Relaxed structures from a DFT study of these cases:
- Br in place of one Si atom in the top plane of the Si-terminated hexagonal MoSi2(10-11) surface
- Br in place of one Si atom 0.6 Å below the Si-terminated hexagonal MoSi2(10-11) surface
- Br in place of one Si atom 2.7 Å below the Si-terminated hexagonal MoSi2(10-11) surface
- Br in place of one Si atom 4.5 Å below the Si-terminated hexagonal MoSi2(10-11) surface

They can include metastable forms, forms that only their symmetry keeps from distorting, and reference structures, such as a clean host or a free molecule. Many lattices were held, and may come from another functional. Learned potentials proposed many of the starting structures, and made any amorphous part.

A slab (1 Br, 18 Mo and 39 Si atoms), relaxed in rev-vdW-DF2 with the first 18 atoms held:
58
Lattice="8.0505 0 0 -2.6412 8.8361 0 0 0 23.8" pbc="T T F"
Si 4.406 2.539 5.5
Si 6.859 3.272 5.518
Si 3.085 6.957 5.5
Si 5.538 7.69 5.518
Si 1.932 0.578 6.096
Si 0.611 4.996 6.096
Mo 4.406 0.114 6.648
Si 6.879 0.835 6.639
Mo 3.085 4.532 6.648
Si 5.559 5.253 6.639
Mo 0.622 2.592 7.217
Mo -0.699 7.01 7.217
Si 3.085 2.107 7.795
Mo 5.548 2.862 7.786
Si 1.764 6.525 7.795
Mo 4.228 7.28 7.786
Si 0.632 0.189 8.338
Si -0.689 4.607 8.338
Si 5.502 0.48 8.892
Si 1.744 4.175 8.876
Si 4.174 4.891 8.901
Si 0.429 8.593 8.868
Si 7.311 2.189 9.51
Si 5.984 6.599 9.5
Si 4.205 2.435 10.047
Si 2.879 6.865 10.046
Mo 1.731 1.721 10.071
Mo 0.404 6.136 10.066
Mo 5.982 4.201 10.62
Mo 4.66 8.631 10.615
Mo 4.189 0.035 11.172
Mo 2.847 4.464 11.194
Si -0.915 8.131 11.196
Si 0.397 3.702 11.258
Si 4.629 6.192 11.747
Si 5.963 1.781 11.762
Si 0.331 1.34 12.346
Si -0.974 5.783 12.301
Si 2.777 2.111 12.38
Si 1.509 6.492 12.378
Si 4.625 3.812 12.961
Si 3.291 8.253 13.035
Mo 7.051 3.32 13.426
Mo -2.304 7.735 13.352
Si 0.148 8.462 13.509
Si 1.453 4.021 13.646
Mo 4.572 1.354 13.998
Mo 3.333 5.79 14.079
Mo 1.463 1.573 14.54
Mo 0.112 6.101 14.492
Si 5.804 5.276 14.713
Si 7.048 1.037 14.917
Si 1.904 7.804 15.15
Si 3.371 3.333 15.155
Si 4.525 7.514 15.685
Si -1.178 7.993 15.713
Si 5.8 2.903 15.853
Br 1.782 2.854 16.919

A slab (1 Br, 18 Mo and 39 Si atoms), relaxed in rev-vdW-DF2 with the first 18 atoms held:
58
Lattice="8.0505 0 0 -2.6412 8.8361 0 0 0 23.8" pbc="T T F"
Si 4.406 2.539 5.5
Si 6.859 3.272 5.518
Si 3.085 6.957 5.5
Si 5.538 7.69 5.518
Si 1.932 0.578 6.096
Si 0.611 4.996 6.096
Mo 4.406 0.114 6.648
Si 6.879 0.835 6.639
Mo 3.085 4.532 6.648
Si 5.559 5.253 6.639
Mo 0.622 2.592 7.217
Mo -0.699 7.01 7.217
Si 3.085 2.107 7.795
Mo 5.548 2.862 7.786
Si 1.764 6.525 7.795
Mo 4.228 7.28 7.786
Si 0.632 0.189 8.338
Si -0.689 4.607 8.338
Si 5.499 0.48 8.893
Si 1.745 4.174 8.875
Si 4.174 4.895 8.9
Si 0.427 8.592 8.869
Si 7.312 2.187 9.504
Si 5.987 6.6 9.499
Si 4.204 2.44 10.047
Si 2.877 6.862 10.05
Mo 1.731 1.717 10.07
Mo 0.406 6.138 10.072
Mo 5.987 4.207 10.603
Mo 4.654 8.627 10.614
Mo 4.177 0.038 11.179
Si 0.405 3.707 11.245
Mo 2.851 4.462 11.191
Si -0.921 8.127 11.209
Si 5.959 1.781 11.741
Si 4.638 6.184 11.737
Si 0.338 1.346 12.331
Si -0.971 5.77 12.324
Si 2.782 2.111 12.387
Si 1.487 6.499 12.4
Si 4.588 3.8 13.005
Si 3.277 8.236 13.012
Mo 7.035 3.318 13.375
Mo 5.731 7.729 13.365
Si 0.133 8.483 13.534
Si 1.434 4.042 13.65
Mo 4.589 1.359 14.012
Mo 3.33 5.779 14.057
Mo 1.428 1.606 14.533
Mo 0.102 6.121 14.6
Si 5.778 5.311 14.698
Si 7.066 0.984 14.805
Si 3.266 3.287 15.17
Si 1.955 7.814 15.163
Si 5.862 2.963 15.711
Si 4.491 7.458 15.708
Si -1.233 8.062 15.758
Br 0.479 4.773 16.784

A slab (1 Br, 18 Mo and 39 Si atoms), relaxed in rev-vdW-DF2 with the first 18 atoms held:
58
Lattice="8.0505 0 0 -2.6412 8.8361 0 0 0 23.8" pbc="T T F"
Si 4.406 2.539 5.5
Si 6.859 3.272 5.518
Si 3.085 6.957 5.5
Si 5.538 7.69 5.518
Si 1.932 0.578 6.096
Si 0.611 4.996 6.096
Mo 4.406 0.114 6.648
Si 6.879 0.835 6.639
Mo 3.085 4.532 6.648
Si 5.559 5.253 6.639
Mo 0.622 2.592 7.217
Mo -0.699 7.01 7.217
Si 3.085 2.107 7.795
Mo 5.548 2.862 7.786
Si 1.764 6.525 7.795
Mo 4.228 7.28 7.786
Si 0.632 0.189 8.338
Si -0.689 4.607 8.338
Si 5.5 0.482 8.893
Si 1.745 4.174 8.876
Si 4.175 4.892 8.899
Si 0.429 8.594 8.868
Si 7.312 2.189 9.509
Si 5.986 6.599 9.498
Si 2.88 6.864 10.043
Mo 1.732 1.721 10.07
Si 4.208 2.44 10.05
Mo 0.405 6.138 10.068
Mo 5.987 4.202 10.618
Mo 4.656 8.63 10.61
Mo 4.185 0.037 11.178
Mo 2.854 4.469 11.191
Si -0.918 8.125 11.199
Si 0.409 3.708 11.255
Si 4.641 6.188 11.731
Si 5.962 1.792 11.759
Si 0.342 1.343 12.33
Si -0.969 5.767 12.312
Si 2.79 2.117 12.382
Si 1.502 6.495 12.379
Si 4.582 3.809 13.018
Si 3.283 8.233 13.005
Mo -0.992 3.321 13.438
Mo 5.732 7.725 13.358
Si 0.144 8.479 13.503
Si 1.454 4.035 13.654
Mo 4.589 1.356 14.021
Mo 3.308 5.79 14.083
Mo 1.463 1.593 14.511
Mo 0.117 6.132 14.511
Si 7.097 0.91 14.74
Si 5.787 5.368 14.698
Si 1.932 7.802 15.143
Si 3.229 3.291 15.222
Si 5.721 3.018 15.629
Si 4.521 7.504 15.734
Si -1.182 8.039 15.731
Br 6.348 2.793 17.785

A slab (1 Br, 18 Mo and 39 Si atoms), relaxed in rev-vdW-DF2 with the first 18 atoms held:
58
Lattice="8.0505 0 0 -2.6412 8.8361 0 0 0 23.8" pbc="T T F"
Si 4.406 2.539 5.5
Si 6.859 3.272 5.518
Si 3.085 6.957 5.5
Si 5.538 7.69 5.518
Si 1.932 0.578 6.096
Si 0.611 4.996 6.096
Mo 4.406 0.114 6.648
Si 6.879 0.835 6.639
Mo 3.085 4.532 6.648
Si 5.559 5.253 6.639
Mo 0.622 2.592 7.217
Mo -0.699 7.01 7.217
Si 3.085 2.107 7.795
Mo 5.548 2.862 7.786
Si 1.764 6.525 7.795
Mo 4.228 7.28 7.786
Si 0.632 0.189 8.338
Si -0.689 4.607 8.338
Si 5.497 0.483 8.893
Si 1.744 4.171 8.878
Si 4.178 4.887 8.894
Si 0.426 8.598 8.862
Si 7.307 2.19 9.519
Si 5.981 6.595 9.499
Si 2.879 6.862 10.036
Mo 1.725 1.722 10.083
Si 4.206 2.434 10.054
Mo 0.396 6.126 10.066
Mo 5.971 4.2 10.642
Mo 4.657 8.628 10.611
Mo 4.174 0.034 11.159
Mo 2.862 4.456 11.18
Si -0.925 8.126 11.192
Si 0.398 3.71 11.271
Si 4.633 6.198 11.726
Si 5.952 1.785 11.778
Si 0.342 1.353 12.336
Si -0.97 5.764 12.324
Si 1.477 6.504 12.343
Si 2.808 2.102 12.411
Si 3.285 8.244 12.979
Si 4.569 3.8 13.094
Mo -2.31 7.749 13.366
Mo -0.97 3.317 13.461
Si 0.149 8.436 13.481
Si 1.623 4.026 13.572
Mo 4.59 1.28 14.01
Mo 3.27 5.898 13.993
Mo 0.126 6.052 14.54
Mo 1.449 1.629 14.588
Si 5.667 5.452 14.631
Si 7.086 0.993 14.767
Si 1.9 7.749 15.103
Si 0.533 3.69 15.691
Si 4.478 7.573 15.717
Si -1.178 8.027 15.713
Br 3.506 2.239 16.17
Si 6.358 3.881 16.151

A slab (1 Br, 18 Mo and 39 Si atoms), relaxed in rev-vdW-DF2 with the first 18 atoms held:
58
Lattice="8.0505 0 0 -2.6412 8.8361 0 0 0 23.8" pbc="T T F"
Si 4.406 2.539 5.5
Si 6.859 3.272 5.518
Si 3.085 6.957 5.5
Si 5.538 7.69 5.518
Si 1.932 0.578 6.096
Si 0.611 4.996 6.096
Mo 4.406 0.114 6.648
Si 6.879 0.835 6.639
Mo 3.085 4.532 6.648
Si 5.559 5.253 6.639
Mo 0.622 2.592 7.217
Mo -0.699 7.01 7.217
Si 3.085 2.107 7.795
Mo 5.548 2.862 7.786
Si 1.764 6.525 7.795
Mo 4.228 7.28 7.786
Si 0.632 0.189 8.338
Si -0.689 4.607 8.338
Si 5.497 0.487 8.895
Si 1.745 4.17 8.877
Si 4.174 4.89 8.896
Si 0.427 8.596 8.872
Si 7.313 2.193 9.511
Si 5.984 6.593 9.495
Si 2.878 6.856 10.045
Mo 1.727 1.714 10.076
Si 4.197 2.44 10.06
Mo 0.405 6.136 10.072
Mo 5.978 4.204 10.611
Mo 4.648 8.621 10.602
Mo 4.175 0.054 11.194
Mo 2.868 4.446 11.181
Si -0.926 8.121 11.196
Si 0.423 3.718 11.258
Si 5.959 1.791 11.737
Si 4.633 6.188 11.727
Si 0.339 1.348 12.303
Si -0.988 5.751 12.329
Si 2.811 2.101 12.439
Si 1.461 6.494 12.369
Si 3.258 8.24 12.993
Si 4.554 3.803 13.113
Mo -0.973 3.307 13.36
Mo 5.723 7.745 13.354
Si 0.129 8.444 13.505
Si 1.595 4.007 13.68
Mo 3.278 5.873 13.98
Mo 4.626 1.336 14.137
Mo 0.091 6.047 14.549
Mo 1.375 1.601 14.589
Si 7.076 0.913 14.724
Si 5.696 5.358 14.788
Si 1.909 7.722 15.136
Si 5.901 3.155 15.719
Si 0.183 3.614 15.71
Si 4.464 7.468 15.715
Si -1.227 7.972 15.718
Br 3.241 2.043 16.323

A slab (1 Br, 18 Mo and 39 Si atoms), relaxed in rev-vdW-DF2 with the first 18 atoms held:
58
Lattice="8.0505 0 0 -2.6412 8.8361 0 0 0 23.8" pbc="T T F"
Si 4.406 2.539 5.5
Si 6.859 3.272 5.518
Si 3.085 6.957 5.5
Si 5.538 7.69 5.518
Si 1.932 0.578 6.096
Si 0.611 4.996 6.096
Mo 4.406 0.114 6.648
Si 6.879 0.835 6.639
Mo 3.085 4.532 6.648
Si 5.559 5.253 6.639
Mo 0.622 2.592 7.217
Mo -0.699 7.01 7.217
Si 3.085 2.107 7.795
Mo 5.548 2.862 7.786
Si 1.764 6.525 7.795
Mo 4.228 7.28 7.786
Si 0.632 0.189 8.338
Si -0.689 4.607 8.338
Si 5.515 0.486 8.89
Si 1.751 4.176 8.875
Si 4.178 4.904 8.894
Si 0.442 8.588 8.884
Si 7.334 2.187 9.482
Si 5.997 6.605 9.488
Si 4.207 2.444 10.041
Mo 1.761 1.726 10.092
Mo 0.404 6.133 10.06
Si 2.888 6.882 10.055
Mo 5.979 4.211 10.613
Mo 4.718 8.643 10.558
Mo 4.222 0.051 11.235
Si 0.393 3.699 11.229
Mo 2.85 4.486 11.208
Si -0.892 8.132 11.193
Si 5.993 1.835 11.702
Si 4.664 6.193 11.709
Si -1.012 5.746 12.347
Si 0.363 1.346 12.362
Si 2.817 2.139 12.405
Si 1.403 6.4 12.362
Si 4.588 3.862 13.064
Br 3.261 8.288 13.261
Mo 7.047 3.304 13.423
Mo -2.294 7.734 13.365
Si 0.151 8.498 13.519
Si 1.495 4.081 13.556
Mo 4.57 1.436 14.09
Mo 3.336 5.811 14.132
Mo 0.111 6.097 14.545
Mo 1.466 1.691 14.576
Si 5.798 5.306 14.833
Si 3.236 3.426 15.234
Si 7.153 1.243 15.312
Si 1.584 7.927 15.504
Si -1.195 8.116 15.712
Si 0.175 3.658 15.756
Si 4.539 7.569 15.804
Si 5.759 3.116 15.864

A slab (1 Br, 18 Mo and 39 Si atoms), relaxed in rev-vdW-DF2 with the first 18 atoms held:
58
Lattice="8.0505 0 0 -2.6412 8.8361 0 0 0 23.8" pbc="T T F"
Si 4.406 2.539 5.5
Si 6.859 3.272 5.518
Si 3.085 6.957 5.5
Si 5.538 7.69 5.518
Si 1.932 0.578 6.096
Si 0.611 4.996 6.096
Mo 4.406 0.114 6.648
Si 6.879 0.835 6.639
Mo 3.085 4.532 6.648
Si 5.559 5.253 6.639
Mo 0.622 2.592 7.217
Mo -0.699 7.01 7.217
Si 3.085 2.107 7.795
Mo 5.548 2.862 7.786
Si 1.764 6.525 7.795
Mo 4.228 7.28 7.786
Si 0.632 0.189 8.338
Si -0.689 4.607 8.338
Si 5.498 0.477 8.894
Si 1.745 4.18 8.861
Si 4.176 4.895 8.901
Si 0.422 8.593 8.862
Si 7.285 2.177 9.531
Si 5.972 6.584 9.517
Si 4.234 2.427 10.05
Mo 1.723 1.727 10.053
Mo 0.399 6.134 10.069
Si 2.879 6.885 10.067
Mo 5.979 4.206 10.643
Mo 4.684 8.632 10.594
Mo 4.116 0.037 11.142
Mo 2.867 4.46 11.147
Si 0.387 3.679 11.189
Si -0.971 8.111 11.203
Si 4.597 6.306 11.81
Si 5.964 1.63 11.866
Si 2.774 2.092 12.315
Si -0.944 5.776 12.321
Si 0.288 1.283 12.445
Si 1.62 6.593 12.38
Si 4.611 3.774 12.898
Mo -0.973 3.381 13.423
Si 1.527 4.086 13.378
Si 0.224 8.383 13.354
Mo -2.209 7.7 13.54
Mo 4.454 1.404 14.033
Mo 3.348 5.734 13.982
Mo 1.55 1.741 14.533
Mo 0.167 6.045 14.522
Si 5.758 5.183 14.732
Br 3.504 8.228 14.725
Si 3.354 3.477 15.123
Si 5.886 2.704 15.578
Si 0.774 3.856 15.725
Si 0.477 8.648 15.693
Si 0.604 0.065 15.997
Si -1.365 6.721 16.381
Si -0.278 2.092 16.941

A slab (1 Br, 18 Mo and 39 Si atoms), relaxed in rev-vdW-DF2 with the first 18 atoms held:
58
Lattice="8.0505 0 0 -2.6412 8.8361 0 0 0 23.8" pbc="T T F"
Si 4.406 2.539 5.5
Si 6.859 3.272 5.518
Si 3.085 6.957 5.5
Si 5.538 7.69 5.518
Si 1.932 0.578 6.096
Si 0.611 4.996 6.096
Mo 4.406 0.114 6.648
Si 6.879 0.835 6.639
Mo 3.085 4.532 6.648
Si 5.559 5.253 6.639
Mo 0.622 2.592 7.217
Mo -0.699 7.01 7.217
Si 3.085 2.107 7.795
Mo 5.548 2.862 7.786
Si 1.764 6.525 7.795
Mo 4.228 7.28 7.786
Si 0.632 0.189 8.338
Si -0.689 4.607 8.338
Si 1.805 4.197 8.814
Si 5.483 0.443 8.89
Si 4.215 4.899 8.898
Si 0.423 8.597 8.884
Si 7.266 2.09 9.399
Si 6.007 6.614 9.512
Mo 1.766 1.719 10.087
Si 4.239 2.445 10.053
Mo 0.433 6.151 10.091
Si 2.904 6.871 10.055
Mo 5.991 4.219 10.647
Mo 4.692 8.646 10.611
Mo 4.215 0.05 11.211
Mo 2.926 4.473 11.18
Si -0.888 8.145 11.235
Br 0.46 3.735 11.283
Si 5.971 1.788 11.776
Si 4.648 6.219 11.761
Si 0.356 1.243 12.426
Si 2.866 2.105 12.422
Si -1.001 5.835 12.405
Si 1.534 6.545 12.434
Si 4.62 3.854 13.075
Si 3.311 8.26 13.071
Mo -0.967 3.344 13.415
Mo -2.292 7.759 13.411
Si 0.197 8.494 13.573
Si 1.551 4.099 13.917
Mo 4.663 1.389 14.084
Mo 3.344 5.824 14.117
Mo 1.467 1.679 14.584
Mo 0.153 6.093 14.596
Si 7.116 0.929 14.867
Si 5.805 5.361 14.859
Si 1.962 7.8 15.223
Si 3.377 3.314 15.302
Si 5.826 3.062 15.78
Si 4.536 7.503 15.805
Si -1.161 8.055 15.784
Si 0.094 3.596 15.877
